Relaxed surfaces of RuTiO4 (Cmmm)

Miller indices refer to the conventional cell with roughly a = 6.4 Å, b = 6.5 Å, c = 3.0 Å. A slab's termination, or an adsorbate's site, needn't be the most stable one. Unless it was free, the lattice is the bulk crystal's, which may come from another functional.

A (010) slab with O added as an adsorbate (25 O, 6 Ru and 6 Ti atoms), relaxed in RPBE with the first 22 atoms held:
37
Lattice="6.1225 0 0 0 6.5576 0 0 0 23.8482" pbc="T T F"
O 1.531 0 6.128
O 4.592 0 6.128
O 0 2.056 7.223
O 3.061 2.056 7.223
O 0 4.502 7.223
O 3.061 4.502 7.223
Ru 0 0 7.265
Ru 3.061 0 7.265
Ti 1.531 3.279 7.535
Ti 4.592 3.279 7.535
O 1.531 0 8.609
O 4.592 0 8.609
O 1.531 3.279 9.357
O 4.592 3.279 9.357
Ti 1.531 0 10.674
Ti 4.592 0 10.674
O 0 1.266 10.674
O 3.061 1.266 10.674
Ru 0 3.279 10.674
Ru 3.061 3.279 10.674
O 0 5.291 10.674
O 3.061 5.291 10.674
O 1.531 3.279 11.783
O 4.592 3.279 11.954
O 1.531 0 12.71
O 4.592 0 12.712
Ti 4.592 3.279 13.82
Ru 3.096 0 14.089
Ru 6.089 0 14.088
O 3.131 2.017 14.095
O 6.053 2.016 14.096
O 3.131 4.541 14.095
O 6.053 4.541 14.096
Ti 1.531 3.279 14.583
O 1.531 0 15.131
O 4.592 0 15.275
O 1.532 3.279 16.207

A (010) slab with O added as an adsorbate (25 O, 6 Ru and 6 Ti atoms, net moment 0.1 μB), relaxed in RPBE with the first 22 atoms held:
37
Lattice="6.1225 0 0 0 6.5576 0 0 0 23.8482" pbc="T T F"
O 1.531 0 6.128
O 4.592 0 6.128
O 0 2.056 7.223
O 3.061 2.056 7.223
O 0 4.502 7.223
O 3.061 4.502 7.223
Ru 0 0 7.265
Ru 3.061 0 7.265
Ti 1.531 3.279 7.535
Ti 4.592 3.279 7.535
O 1.531 0 8.609
O 4.592 0 8.609
O 1.531 3.279 9.357
O 4.592 3.279 9.357
Ti 1.531 0 10.674
Ti 4.592 0 10.674
O 0 1.266 10.674
O 3.061 1.266 10.674
Ru 0 3.279 10.674
Ru 3.061 3.279 10.674
O 0 5.291 10.674
O 3.061 5.291 10.674
O 1.53 3.279 11.979
O 4.592 3.279 11.993
O 1.531 0 12.717
O 4.589 6.556 12.739
Ti 1.531 3.279 13.807
Ti 4.594 3.278 13.819
Ru 0.012 0 14.068
Ru 3.055 0 14.07
O 0.013 2.056 14.121
O 3.052 2.055 14.123
O 0.015 4.5 14.123
O 3.05 4.501 14.125
O 4.597 6.556 15.136
O 1.535 0.01 15.391
O 1.538 0.059 16.694

A (010) slab with Cl added as an adsorbate (1 Cl, 24 O, 6 Ru and 6 Ti atoms), relaxed in RPBE with the first 22 atoms held:
37
Lattice="6.1225 0 0 0 6.5576 0 0 0 23.8482" pbc="T T F"
O 1.531 0 6.128
O 4.592 0 6.128
O 0 2.056 7.223
O 3.061 2.056 7.223
O 0 4.502 7.223
O 3.061 4.502 7.223
Ru 0 0 7.265
Ru 3.061 0 7.265
Ti 1.531 3.279 7.535
Ti 4.592 3.279 7.535
O 1.531 0 8.609
O 4.592 0 8.609
O 1.531 3.279 9.357
O 4.592 3.279 9.357
Ti 1.531 0 10.674
Ti 4.592 0 10.674
O 0 1.266 10.674
O 3.061 1.266 10.674
Ru 0 3.279 10.674
Ru 3.061 3.279 10.674
O 0 5.291 10.674
O 3.061 5.291 10.674
O 1.531 3.279 11.882
O 4.592 3.277 11.95
O 1.531 6.555 12.705
O 4.592 6.553 12.7
Ti 4.592 3.269 13.767
O 3.078 2.038 14.04
O 6.106 2.038 14.04
O 3.075 4.512 14.044
O 6.109 4.512 14.044
Ru 3.071 6.556 14.047
Ru 6.112 6.556 14.047
Ti 1.531 3.284 14.275
O 1.53 6.555 15.147
O 4.592 6.551 15.199
Cl 1.53 3.269 16.52

A (010) slab (24 O, 6 Ru and 6 Ti atoms), relaxed in RPBE with the first 22 atoms held:
36
Lattice="6.1225 0 0 0 6.5576 0 0 0 23.8482" pbc="T T F"
O 1.531 0 6.128
O 4.592 0 6.128
O 0 2.056 7.223
O 3.061 2.056 7.223
O 0 4.502 7.223
O 3.061 4.502 7.223
Ru 0 0 7.265
Ru 3.061 0 7.265
Ti 1.531 3.279 7.535
Ti 4.592 3.279 7.535
O 1.531 0 8.609
O 4.592 0 8.609
O 1.531 3.279 9.357
O 4.592 3.279 9.357
Ti 1.531 0 10.674
Ti 4.592 0 10.674
O 0 1.266 10.674
O 3.061 1.266 10.674
Ru 0 3.279 10.674
Ru 3.061 3.279 10.674
O 0 5.291 10.674
O 3.061 5.291 10.674
O 1.531 3.28 11.99
O 4.592 3.279 11.991
O 1.531 0.001 12.737
O 4.592 0.001 12.736
Ti 1.531 3.285 13.812
Ti 4.592 3.275 13.812
Ru 3.062 0.001 14.081
Ru 6.122 0.001 14.081
O 0 2.057 14.122
O 3.061 2.057 14.123
O 0 4.504 14.124
O 3.061 4.504 14.125
O 1.53 0.006 15.215
O 4.592 0.003 15.219
